Relaxed structures: amorphous SiO2/HfO2 with an oxide layer of 50% Lu and 50% Th

Each slab has the added oxide between SiO2 below and HfO2 above. Learned potentials melted, quenched and relaxed it. DFT then relaxed only its middle, for up to 12 steps.

A slab (Hf24Lu4O110Si24Th4), relaxed in r2SCAN:
166
Lattice="10.5 0 0 0 10.5 0 0 0 29" pbc="T T F"
O 7.008 1.477 5.066
O 7.602 4.289 5.1
O 7.91 9.407 5.152
O 3.692 1.853 5.267
O 8.846 6.849 5.325
O 3.615 4.779 5.367
O 2.352 7.379 5.442
O 5.194 10.15 5.471
O 0.074 8.82 5.675
Si 6.789 10.482 5.711
Si 7.038 2.917 5.836
O 2.514 9.981 5.769
Si 9.007 8.393 5.878
Si 3.836 0.393 6.021
Si 3.943 3.288 6.021
Si 7.943 5.652 5.972
Si 2.973 6.073 6.19
Si 1.629 8.667 6.163
O 6.534 6.389 6.284
O 5.534 3.272 6.377
O 1.665 5.462 6.941
O 8.116 2.613 7.002
O 4.109 6.675 7.196
O 2.869 3.189 7.251
O 8.678 5.124 7.336
O 6.96 10.434 7.332
O 8.649 8.45 7.476
O 3.984 0.674 7.626
O 0.127 3.354 7.555
Si 5.672 6.67 7.615
Si 1.584 4.051 7.719
O 1.655 8.47 7.789
Si 9.042 3.619 7.85
O 6.181 8.06 8.311
Si 7.398 9.168 8.252
O 5.913 5.393 8.584
Si 3.734 0.393 9.199
O 1.852 4.498 9.28
O 8.753 3.469 9.417
Si 1.622 8.616 9.404
O 2.96 9.59 9.633
O 3.211 1.782 9.843
O 7.503 9.584 9.815
O 2.008 7.135 9.947
O 5.399 3.308 10.016
Si 5.503 4.929 10.038
O 0.317 9.215 10.069
O 5.196 0.555 10.246
Si 2.448 5.629 10.279
O 4.099 5.654 10.336
Si 4.532 2.159 10.74
Si 9.092 3.046 10.961
O 9.71 1.599 11.066
O 6.601 5.464 11.103
Si 6.292 9.829 11.06
Lu 9.349 10.11 11.377
O 5.322 8.649 11.47
O 10.097 4.192 11.56
O 7.69 3.21 11.819
O 2.195 5.277 11.818
O 7.299 10.434 12.102
O 4.193 2.48 12.226
Si 7.119 4.615 12.396
O 10.44 6.692 12.487
Si 10.07 5.171 12.856
Th 4.057 7.368 13.1
O 2.036 8.236 13.073
O 8.429 5.243 13.238
O 9.913 9.129 13.231
Th 2.705 3.811 13.413
Si 0.502 7.916 13.427
O 5.999 4.748 13.527
O 0.408 4.563 14.093
O 1.653 1.985 14.328
O 2.998 5.722 14.537
O 5.014 8.067 14.748
O 3.704 0.159 14.925
O 0.267 7.475 14.999
O 8.689 1.317 15.1
O 3.848 2.828 15.243
Si 2.907 1.458 15.279
Lu 7.33 4.933 15.271
Th 8.963 9.128 15.569
O 0.333 10.346 15.774
Lu 0.009 1.992 15.931
O 6.699 2.842 15.92
O 6.798 10.395 16.003
O 7.756 6.921 16.092
Si 7.446 1.396 16.155
Th 1.369 5.827 16.328
Lu 4.8 9.484 16.259
O 5.633 5.282 16.362
O 2.133 1.429 16.713
Hf 4.902 3.443 16.945
O 0.042 3.982 16.941
O 2.862 8.97 17.217
O 9.864 9.037 17.544
O 4.939 1.52 17.64
O 8.134 1.463 17.628
O 2.969 3.812 17.586
Hf 1.178 10.065 17.632
Hf 6.605 6.513 17.773
O 10.412 6.442 17.921
O 2.648 6.345 18.134
O 7.864 4.828 18.198
O 5.21 8.014 18.182
O 0.233 1.343 18.286
Hf 1.967 2.286 18.645
O 7.776 8.024 18.673
O 5.187 4.53 18.752
Hf 9.918 4.692 18.846
O 2.75 0.526 19.021
Hf 3.115 8.127 19.108
Hf 9.733 8.048 19.313
O 1.207 8.689 19.268
Hf 4.793 1.036 19.541
O 1.235 4.061 19.491
Hf 3.227 4.841 19.481
O 6.588 10.383 19.534
Hf 8.196 1.143 19.581
O 6.403 2.392 19.894
Hf 6.933 4.326 19.944
O 6.482 6.351 19.966
Hf 6.274 8.4 20.039
O 3.659 2.8 20.079
O 8.927 3.124 20.053
O 9.432 6.219 20.211
O 4.374 9.508 20.182
O 9.196 9.913 20.178
O 3.858 6.563 20.266
O 2.591 1.134 21.827
O 7.84 1.117 21.826
O 2.591 4.628 21.82
O 7.84 4.618 21.821
O 2.59 8.136 21.823
O 7.84 8.121 21.824
O 5.12 1.125 22.019
O 10.37 1.127 22.022
O 5.12 4.625 22.016
O 10.37 4.625 22.022
O 5.12 8.128 22.018
O 10.368 8.13 22.023
Hf 4.004 2.876 22.305
Hf 9.256 2.875 22.308
Hf 4.008 6.377 22.302
Hf 9.258 6.374 22.307
Hf 4.003 9.877 22.309
Hf 9.254 9.877 22.311
Hf 1.34 1.13 23.413
Hf 6.589 1.12 23.41
Hf 1.345 4.628 23.408
Hf 6.593 4.62 23.406
Hf 1.342 8.131 23.41
Hf 6.591 8.121 23.409
O 0.195 2.88 23.838
O 2.638 2.883 23.782
O 5.444 2.873 23.833
O 7.885 2.869 23.779
O 0.2 6.379 23.833
O 2.641 6.38 23.774
O 5.447 6.374 23.83
O 7.889 6.365 23.779
O 0.193 9.882 23.839
O 2.636 9.882 23.784
O 5.442 9.873 23.837
O 7.885 9.866 23.785

A slab (Hf24Lu4O110Si24Th4), relaxed in r2SCAN:
166
Lattice="10.5 0 0 0 10.5 0 0 0 29" pbc="T T F"
O 0.666 5.363 5.084
O 9.705 2.914 5.166
O 4.953 0.424 5.524
O 2.442 7.147 5.453
O 10.183 0.298 5.593
O 7.594 1.298 5.604
O 0.193 8.203 5.69
O 2.316 9.972 5.691
Si 9.18 1.547 5.942
Si 10.303 4.247 5.899
O 4.221 5.457 5.932
Si 0.956 6.766 5.907
O 5.508 2.968 6.06
Si 6.073 1.426 6.206
O 6.653 5.391 6.197
O 4.506 8.368 6.152
Si 0.749 9.684 6.156
Si 3.874 9.891 6.227
O 9.153 5.271 6.358
Si 3.725 6.947 6.389
Si 5.353 4.503 6.577
O 0.578 3.699 7.221
Si 7.882 5.614 7.203
O 9.308 1.839 7.541
O 0.909 6.389 7.506
O 6.154 0.969 7.772
O 0.769 9.697 7.789
O 3.804 10.355 7.791
O 7.91 7.113 7.853
O 3.369 6.848 7.986
O 5.13 4.514 8.198
Si 10.492 2.656 8.316
O 7.689 4.542 8.424
Si 4.909 0.551 8.741
O 1.204 1.643 8.694
Si 2.011 6.292 8.692
O 4.142 2.104 8.936
Si 1.031 0.096 9.102
O 2.639 4.672 9.053
Si 4.058 3.747 9.174
O 8.419 8.924 9.392
Si 8.084 7.35 9.517
O 9.846 3.481 9.562
Si 8.551 4.423 9.774
O 2.269 9.994 9.892
O 9.083 6.029 10.013
O 10.243 0.14 10.068
O 4.946 10.29 10.14
O 1.692 6.905 10.163
O 4.823 3.894 10.594
Si 9.086 9.691 10.653
O 7.572 3.929 10.922
O 7.118 7.345 10.88
Si 3.51 10.003 10.921
O 3.637 8.463 11.385
Si 6.089 3.454 11.491
Si 2.675 7.185 11.517
O 9.799 8.473 11.502
O 3.706 5.95 11.678
O 8.302 0.039 11.77
O 6.115 1.946 11.899
O 3.195 0.513 12.092
Lu 10.306 6.381 12.1
O 0.497 4.421 12.414
Si 7.207 7.346 12.55
O 5.892 4.518 12.749
O 1.623 7.333 12.709
Si 4.771 5.694 12.866
O 8.279 6.195 13.046
O 5.674 7.053 13.061
Lu 9.841 9.829 13.255
Lu 6.723 0.681 13.424
O 7.56 8.645 13.466
O 0.254 1.097 13.984
Si 0.822 4.196 13.974
Th 2.865 0.975 14.241
O 7.954 2.39 14.243
O 3.983 5.558 14.239
O 4.986 10.145 14.348
O 2.201 3.466 14.407
O 4.678 2.376 14.488
O 0.639 5.691 14.63
O 10.044 8.294 14.638
O 10.045 3.419 14.686
O 8.532 0.094 14.756
Si 9.429 1.747 14.799
Th 8.017 4.612 14.935
O 2.349 9.073 14.904
Hf 4.032 3.904 15.423
Hf 1.181 7.448 15.407
Th 4.466 8.292 15.376
Hf 8.229 8.404 15.584
O 5.984 4.623 15.769
O 8.856 6.507 16.142
O 6.447 7.607 16.09
O 2.933 6.715 16.211
O 2.853 1.609 16.361
O 9.543 1.77 16.415
O 8.748 9.176 17.345
O 0.751 7.375 17.43
O 3.852 4.347 17.5
O 8.114 4.42 17.482
O 4.07 9.432 17.514
Lu 6.174 5.725 17.664
Hf 9.681 0.504 17.869
O 0.806 4.859 17.873
O 1.07 10.21 17.87
Hf 3.067 0.683 18.049
Hf 2.55 6.042 18.072
Hf 9.493 6.048 18.114
O 4.558 6.807 18.427
O 7.795 0.767 18.609
O 4.816 1.692 18.605
O 7.579 6.94 18.634
O 9.997 2.123 19.056
Th 7.802 2.859 19.148
O 2.354 2.243 19.188
Hf 4.159 3.364 19.304
Hf 4.286 8.546 19.338
Hf 0.878 8.69 19.266
Hf 7.977 8.777 19.299
Hf 0.826 3.537 19.389
O 2.431 7.436 19.502
O 9.78 7.46 19.525
O 5.98 4.363 19.564
O 2.597 4.736 19.834
O 9.543 4.652 19.804
O 6.093 9.372 19.781
O 2.736 9.93 19.828
O 9.693 9.933 19.823
O 0.852 3.448 21.477
O 4.355 3.445 21.473
O 7.854 3.449 21.472
O 0.861 8.698 21.459
O 4.355 8.697 21.47
O 7.854 8.699 21.463
O 0.859 0.728 21.656
O 4.36 0.724 21.669
O 7.856 0.726 21.663
O 0.86 5.973 21.661
O 4.358 5.973 21.662
O 7.858 5.976 21.66
Hf 2.607 10.11 21.948
Hf 9.608 10.114 21.942
Hf 2.609 4.857 21.956
Hf 6.108 4.859 21.951
Hf 9.607 4.861 21.957
Hf 6.108 10.111 21.953
Hf 0.861 7.45 23.045
Hf 7.859 7.449 23.048
Hf 0.857 2.193 23.057
Hf 4.359 2.196 23.058
Hf 7.858 2.197 23.056
Hf 4.359 7.444 23.053
O 2.607 3.489 23.432
O 6.106 3.49 23.427
O 9.601 3.493 23.434
O 2.602 8.742 23.423
O 6.111 8.739 23.425
O 9.609 8.744 23.413
O 2.604 1.047 23.477
O 6.11 1.047 23.484
O 9.61 1.049 23.473
O 2.61 6.299 23.478
O 6.109 6.297 23.476
O 9.61 6.304 23.476

A slab (Hf24Lu4O110Si24Th4), relaxed in r2SCAN:
166
Lattice="10.5 0 0 0 10.5 0 0 0 30" pbc="T T F"
O 9.567 7.525 5.412
O 6.724 8.22 5.391
O 1.742 6.793 5.868
O 4.538 7.1 5.912
Si 8.147 7.855 6.18
Si 5.357 8.448 6.329
Si 0.199 6.823 6.39
O 7.968 3.675 6.56
O 10.166 5.298 6.64
Si 3.17 6.574 6.64
O 4.016 9.436 6.671
O 5.403 3.307 6.84
O 6.979 1.038 6.853
O 3.407 5.007 6.891
O 7.877 6.436 7.024
O 8.493 9.266 6.962
Si 6.842 2.643 7.188
Si 8.683 5.002 7.246
O 6.141 8.973 7.686
Si 7.304 10.127 7.673
Si 4.506 4.257 7.807
O 0.11 7.643 7.792
O 3.148 7.397 8.044
Si 3.329 9.028 8.119
O 1.824 9.548 8.369
O 5.345 5.358 8.72
O 6.963 2.756 8.798
O 3.683 3.305 8.818
O 8.854 4.557 8.819
Si 0.592 8.653 8.956
O 7.638 0.006 9.2
O 9.391 1.949 9.446
O 4.172 9.455 9.435
O 10.077 9.801 9.439
Si 8.356 3.194 9.537
Si 9.057 0.422 9.917
O 2.154 5.296 10.016
Si 3.018 3.966 10.141
Si 5.259 5.654 10.305
O 0.529 7.691 10.326
O 4.51 7.068 10.637
Si 4.587 8.712 10.836
O 2.305 2.786 10.944
O 6.744 5.669 10.85
O 4.335 4.543 11.049
O 8.145 3.52 11.098
O 6.048 9.107 11.369
O 9.114 0.555 11.54
O 9.217 5.863 11.627
Si 9.925 7.353 11.567
O 8.679 8.392 11.595
Si 7.875 4.989 11.765
Lu 2.34 6.389 11.822
O 3.313 8.829 11.888
Si 7.239 8.615 12.44
O 0.344 2.428 12.5
Si 1.817 3.103 12.466
O 0.538 7.148 12.726
Si 9.704 1.356 12.8
O 1.764 4.655 12.842
O 6.836 7.159 12.996
O 5.75 2.381 13.213
O 7.404 4.535 13.279
O 2.954 2.361 13.372
O 8.473 2.125 13.591
Si 3.213 8.944 13.568
O 7.376 9.616 13.683
Si 7.107 3.012 13.858
Si 4.354 2.82 14.013
O 3.446 7.357 14.025
O 1.783 9.612 13.969
O 4.379 9.905 14.045
O 10.189 0.548 14.111
O 9.726 8.608 14.338
O 4.609 4.377 14.358
Lu 5.593 6.396 14.452
Lu 10.368 6.557 14.832
Si 0.447 9.517 14.941
O 4.44 2.103 15.498
O 7.123 2.843 15.464
Hf 8.036 8.71 15.503
Hf 8.953 1.424 15.716
O 8.501 6.746 15.695
O 6.105 8.115 15.773
O 1.03 8.17 15.89
Th 5.151 10.381 16.035
O 6.299 5.364 16.144
O 7.477 0.151 16.224
O 0.936 5.546 16.343
O 10.312 10.33 16.289
Hf 5.292 3.733 16.56
O 9.777 2.727 16.804
Th 2.69 6.88 16.817
O 3.679 4.756 16.996
O 3.67 9.151 16.978
Lu 7.207 6.565 17.586
O 8.293 8.549 17.63
Th 0.255 4.221 18.233
O 5.217 2.947 18.383
O 5.462 0.29 18.613
O 8.906 5.624 18.561
Th 0.176 9.579 18.609
O 2.143 3.064 18.74
O 2.071 8.182 18.676
O 2.093 0.311 18.79
O 8.793 0.387 18.806
O 2.127 5.688 18.79
O 5.417 5.663 18.789
O 5.513 8.286 18.79
Hf 3.739 9.449 19.14
Hf 7.149 9.574 19.053
Hf 3.76 4.292 19.156
O 10.481 2.693 19.974
O 7.506 7.904 20.13
O 10.493 7.892 20.114
Hf 5.504 1.712 20.235
Hf 1.962 1.671 20.269
O 7.253 2.654 20.254
Hf 8.887 1.599 20.427
Hf 8.956 6.469 20.41
Hf 5.523 6.836 20.373
Hf 1.876 6.905 20.385
O 3.807 2.787 20.582
O 3.688 8.003 20.569
O 7.118 0.128 20.807
O 0.256 0.254 20.755
O 3.766 0.256 20.753
O 0.271 5.447 20.783
O 3.725 5.503 20.826
O 7.181 5.552 20.908
O 1.964 1.39 22.475
O 5.476 1.391 22.472
O 8.969 1.397 22.473
O 1.972 6.639 22.468
O 5.467 6.642 22.47
O 8.968 6.645 22.467
O 1.97 4.11 22.663
O 5.469 4.112 22.66
O 8.969 4.117 22.668
O 1.967 9.362 22.665
O 5.468 9.364 22.669
O 8.968 9.367 22.664
Hf 0.22 5.229 22.95
Hf 3.719 5.228 22.951
Hf 7.218 5.231 22.95
Hf 0.218 10.482 22.956
Hf 3.718 10.476 22.955
Hf 7.218 10.483 22.957
Hf 1.968 2.643 24.058
Hf 5.47 2.645 24.055
Hf 8.969 2.644 24.059
Hf 1.967 7.89 24.053
Hf 5.467 7.891 24.056
Hf 8.967 7.895 24.052
O 0.216 1.349 24.433
O 3.721 1.348 24.425
O 7.223 1.35 24.433
O 0.22 6.598 24.422
O 3.719 6.596 24.425
O 7.217 6.599 24.424
O 0.22 3.792 24.482
O 3.719 3.79 24.481
O 7.216 3.793 24.479
O 0.216 9.04 24.48
O 3.715 9.038 24.484
O 7.218 9.04 24.482

A slab (Hf24Lu4O110Si24Th4), relaxed in r2SCAN:
166
Lattice="10.5 0 0 0 10.5 0 0 0 29" pbc="T T F"
O 8.241 4.316 5.095
O 5.349 4.508 5.228
O 0.232 5.026 5.215
O 10.277 2.437 5.617
O 2.716 5.594 5.628
O 0.695 7.567 5.685
Si 9.689 3.949 5.801
Si 6.854 4.629 5.91
O 0.072 10.287 5.863
Si 1.188 6.043 6.032
O 2.595 9.152 6.044
O 8.18 1.117 6.057
Si 3.985 4.705 6.154
O 5.634 1.477 6.277
Si 9.772 1.103 6.415
O 3.477 3.138 6.392
O 6.851 6.189 6.42
Si 0.996 9.025 6.351
O 5.046 8.304 6.856
Si 7.044 1.832 6.972
Si 4.295 1.884 7.089
O 6.988 3.467 7.061
Si 3.743 9.258 7.193
O 3.729 0.395 7.407
O 9.613 4.097 7.428
O 4.532 5.652 7.404
Si 5.669 6.847 7.359
O 0.929 5.877 7.643
O 0.747 9.041 7.962
O 9.845 1.242 8.067
O 8.345 9.16 8.391
O 7.288 1.22 8.468
O 4.702 2.615 8.474
Si 10.188 5.199 8.466
O 3.22 8.6 8.586
O 8.946 6.193 8.751
O 6.398 7.083 8.784
Si 8.595 0.236 8.868
Si 7.983 7.57 8.998
Si 1.757 9.096 9.23
O 2.498 3.268 9.369
O 1.727 0.121 9.77
Si 4.063 3.334 9.766
O 0.027 4.307 9.786
O 4.748 4.766 10.045
Th 0.849 2.17 10.122
O 1.015 8.033 10.217
O 9.233 0.313 10.408
O 8.01 8.004 10.534
O 4.238 2.541 11.185
Si 5.212 5.763 11.242
O 6.855 5.79 11.266
O 4.356 7.095 11.371
Si 0.253 7.457 11.53
O 9.498 6.311 11.645
Si 7.936 6.915 11.741
Si 9.633 10.304 12.009
O 1.788 3.043 12.113
O 9.965 8.744 12.145
O 1.338 6.504 12.196
Si 3.223 2.291 12.426
O 0.561 0.476 12.453
O 3.03 0.686 12.483
O 4.849 5.114 12.739
O 8.526 0.452 12.945
Lu 0.265 4.655 12.91
O 6.879 2.487 13.035
O 7.59 7.606 13.098
Lu 3.214 6.879 13.161
O 9.452 2.987 13.437
Si 1.885 10.446 13.373
O 2.075 8.863 13.544
Si 8.261 1.909 13.707
O 3.872 2.73 13.844
Hf 5.726 3.749 13.907
O 1.921 5.186 14.287
O 4.562 8.287 14.275
O 7.131 5.009 14.515
Lu 6.239 7.026 14.523
O 10.035 5.902 14.68
O 2.079 0.518 14.919
O 7.884 1.57 15.258
O 4.345 6.004 15.387
Si 0.981 5.704 15.496
Lu 3.438 1.998 15.904
Th 3.339 8.991 15.868
O 5.28 3.606 15.953
O 4.757 0.36 16.113
Th 8.553 5.091 16.264
O 1.508 7.054 16.261
O 7.154 7.052 16.349
O 0.41 4.458 16.455
Si 4.259 4.836 16.469
O 2.905 3.999 16.698
Th 6.788 0.825 17.139
O 7.851 2.91 17.751
O 4.703 8.54 17.762
O 2.442 1.755 17.87
O 9.742 6.268 17.897
O 2.207 9.221 17.919
O 7.377 9.244 17.947
O 4.754 5.358 17.97
O 10.445 2.045 18.139
O 5.212 2.199 18.215
Hf 1.311 3.658 18.175
Hf 6.422 7.498 18.219
O 10.195 9.243 18.231
O 7.323 5.553 18.297
Hf 0.945 7.44 18.386
O 1.848 5.618 18.512
Hf 1.019 0.332 18.593
Hf 6.314 3.878 18.747
O 7.833 0.722 19.33
Hf 9.014 2.329 19.604
Hf 3.764 9.074 19.589
Hf 8.726 9.365 19.588
Hf 3.774 1.915 19.653
O 2.622 3.645 19.729
Hf 3.485 5.637 19.718
Hf 8.899 5.783 19.709
O 10.322 4.053 19.827
O 2.498 7.504 19.838
O 7.765 7.548 19.797
O 2.474 0.294 19.957
O 5.045 7.301 20.011
O 4.996 0.244 20.078
O 7.752 3.882 20.146
O 10.321 7.315 20.137
O 10.227 0.447 20.164
O 4.988 3.939 20.206
O 3.89 2.142 21.765
O 9.139 2.136 21.766
O 3.889 5.637 21.765
O 9.138 5.64 21.765
O 3.888 9.136 21.764
O 9.138 9.138 21.766
O 1.169 2.137 21.961
O 6.417 2.137 21.963
O 1.167 5.633 21.962
O 6.417 5.639 21.96
O 1.165 9.136 21.962
O 6.418 9.138 21.962
Hf 0.054 0.387 22.248
Hf 5.306 0.387 22.246
Hf 0.054 3.885 22.249
Hf 5.304 3.888 22.248
Hf 0.053 7.384 22.247
Hf 5.304 7.388 22.247
Hf 2.64 9.135 23.349
Hf 2.642 2.136 23.352
Hf 7.891 2.137 23.352
Hf 2.641 5.634 23.352
Hf 7.89 5.638 23.351
Hf 7.892 9.137 23.353
O 3.938 0.388 23.717
O 9.188 0.39 23.723
O 3.937 3.89 23.724
O 9.185 3.888 23.72
O 3.938 7.387 23.722
O 9.189 7.387 23.724
O 1.496 0.387 23.775
O 6.746 0.387 23.777
O 1.494 3.885 23.778
O 6.744 3.889 23.776
O 1.497 7.385 23.772
O 6.747 7.39 23.774

A slab (Hf24Lu4O110Si24Th4), relaxed in r2SCAN:
166
Lattice="10.5 0 0 0 10.5 0 0 0 30" pbc="T T F"
O 6.974 1.133 5.499
O 1.548 0.157 5.723
O 4.211 0.313 5.68
O 9.504 0.503 5.689
O 8.792 3.213 5.689
Si 8.408 1.641 6.088
O 10.424 8.464 6.217
Si 5.689 0.572 6.35
O 9.564 5.928 6.337
Si 2.854 0.858 6.395
Si 0.152 10.073 6.383
O 3.076 2.492 6.47
Si 8.686 4.574 6.634
O 7.142 5.053 6.616
O 6.045 9.573 6.844
Si 9.586 7.378 7.114
O 4.683 4.481 7.232
O 8.088 7.968 7.213
O 5.433 1.809 7.386
Si 4.251 2.934 7.532
O 8.391 1.663 7.722
Si 5.97 5.375 7.679
O 5.741 6.997 7.758
Si 6.633 8.383 7.757
O 2.651 0.529 8.005
O 0.215 10.229 8.018
O 0.504 2.255 8.06
O 9.149 4.119 8.128
Si 9.465 2.589 8.524
Si 1.196 0.878 8.639
O 10.138 7.206 8.647
O 3.826 2.789 9.072
O 6.43 4.784 9.115
O 6.766 9.087 9.199
O 9.22 2.321 10.063
Si 0.388 7.106 10.092
O 1.958 7.659 10.098
O 1.045 1.052 10.262
Si 3.776 3.324 10.589
O 0.375 5.537 10.615
O 4.373 8.768 10.622
Si 5.965 9.207 10.615
Si 6.36 4.486 10.696
O 2.291 3.793 10.804
O 6.111 0.283 10.978
O 4.75 4.563 10.979
Si 10.274 1.732 11.126
O 6.69 2.937 11.169
O 10.129 8.014 11.179
Si 2.911 8.341 11.253
O 7.344 5.578 11.375
O 4.233 2.05 11.566
Si 1.033 4.413 11.578
O 6.852 8.261 11.583
Si 5.857 1.667 11.749
O 9.559 0.597 11.978
O 0.201 3.071 11.964
O 2.12 9.528 12.058
Si 7.075 6.858 12.36
O 3.158 7.194 12.421
Th 10.295 9.276 12.938
O 1.544 5.069 12.963
O 5.839 6.44 13.234
O 6.045 1.398 13.344
O 8.354 7.207 13.401
Si 2.243 6.405 13.519
O 4.906 9.546 13.469
Th 3.004 0.728 13.709
O 0.847 0.722 13.963
O 1.02 7.381 14.007
Si 5.902 0.054 14.305
O 3.289 2.732 14.527
Lu 4.854 7.639 14.568
O 3.277 6.076 14.734
O 7.261 9.846 14.704
O 8.753 5.019 14.833
Si 8.232 6.519 14.915
O 2.582 9.2 15.119
O 4.851 0.45 15.521
O 10.131 9.435 15.485
O 6.861 7.044 15.631
O 0.823 3.524 15.885
Th 10.47 1.283 16.036
O 9.37 7.088 16.027
Hf 1.019 8.023 15.995
Th 3.141 4.019 16.207
Hf 9.999 4.849 16.44
Lu 8.11 9.03 16.454
O 8.618 3.224 16.608
O 5.748 4.294 16.642
O 1.267 6.073 16.585
O 2.086 1.014 16.69
O 4.876 8.261 16.738
Hf 3.591 9.81 16.8
O 8.527 0.473 17.013
Si 7.213 3.84 17.212
O 2.262 8.38 17.583
Lu 5.675 6.449 17.75
O 7.761 5.339 17.755
O 3.535 5.752 18.183
O 3.204 3.065 18.372
O 7.306 8.003 18.428
O 0.28 0.194 18.522
O 7.068 2.857 18.521
O 10.422 5.358 18.518
O 10.382 7.921 18.526
O 3.624 0.142 18.604
O 0.162 2.683 18.553
Hf 1.73 6.615 18.719
Hf 1.923 1.389 18.941
Lu 8.834 1.452 18.868
Hf 8.84 6.652 19.041
O 5.594 5.231 19.645
Hf 3.73 4.187 19.954
Hf 0.097 3.96 20.145
Hf 0.192 9.333 20.057
O 8.711 10.257 20.085
O 1.871 5.148 20.162
Hf 7.022 9.139 20.224
Hf 6.979 3.927 20.254
Hf 3.861 9.551 20.308
O 5.598 10.488 20.288
O 8.71 5.153 20.35
O 1.805 7.881 20.406
O 5.205 7.978 20.515
O 1.909 10.458 20.452
O 1.784 2.646 20.608
O 8.838 2.675 20.65
O 5.234 2.904 20.679
O 8.786 7.825 20.668
O 0.06 3.83 22.279
O 3.552 3.831 22.276
O 7.064 3.829 22.279
O 0.059 9.079 22.272
O 3.556 9.078 22.271
O 7.064 9.078 22.273
O 0.057 1.302 22.474
O 3.554 1.302 22.471
O 7.06 1.301 22.468
O 0.056 6.55 22.472
O 7.056 6.549 22.468
O 3.558 6.55 22.471
Hf 1.806 2.417 22.762
Hf 5.307 2.415 22.755
Hf 8.809 2.419 22.76
Hf 1.806 7.664 22.753
Hf 5.308 7.665 22.756
Hf 8.807 7.667 22.754
Hf 0.056 5.08 23.865
Hf 3.555 5.079 23.863
Hf 7.057 5.081 23.862
Hf 0.057 10.327 23.859
Hf 3.556 10.326 23.858
Hf 7.059 10.33 23.858
O 1.809 3.783 24.239
O 5.304 3.784 24.227
O 8.812 3.784 24.237
O 1.809 9.03 24.228
O 5.308 9.033 24.227
O 8.81 9.033 24.229
O 1.806 0.972 24.289
O 5.308 0.974 24.281
O 8.806 0.976 24.288
O 1.805 6.226 24.286
O 5.308 6.227 24.289
O 8.803 6.228 24.286
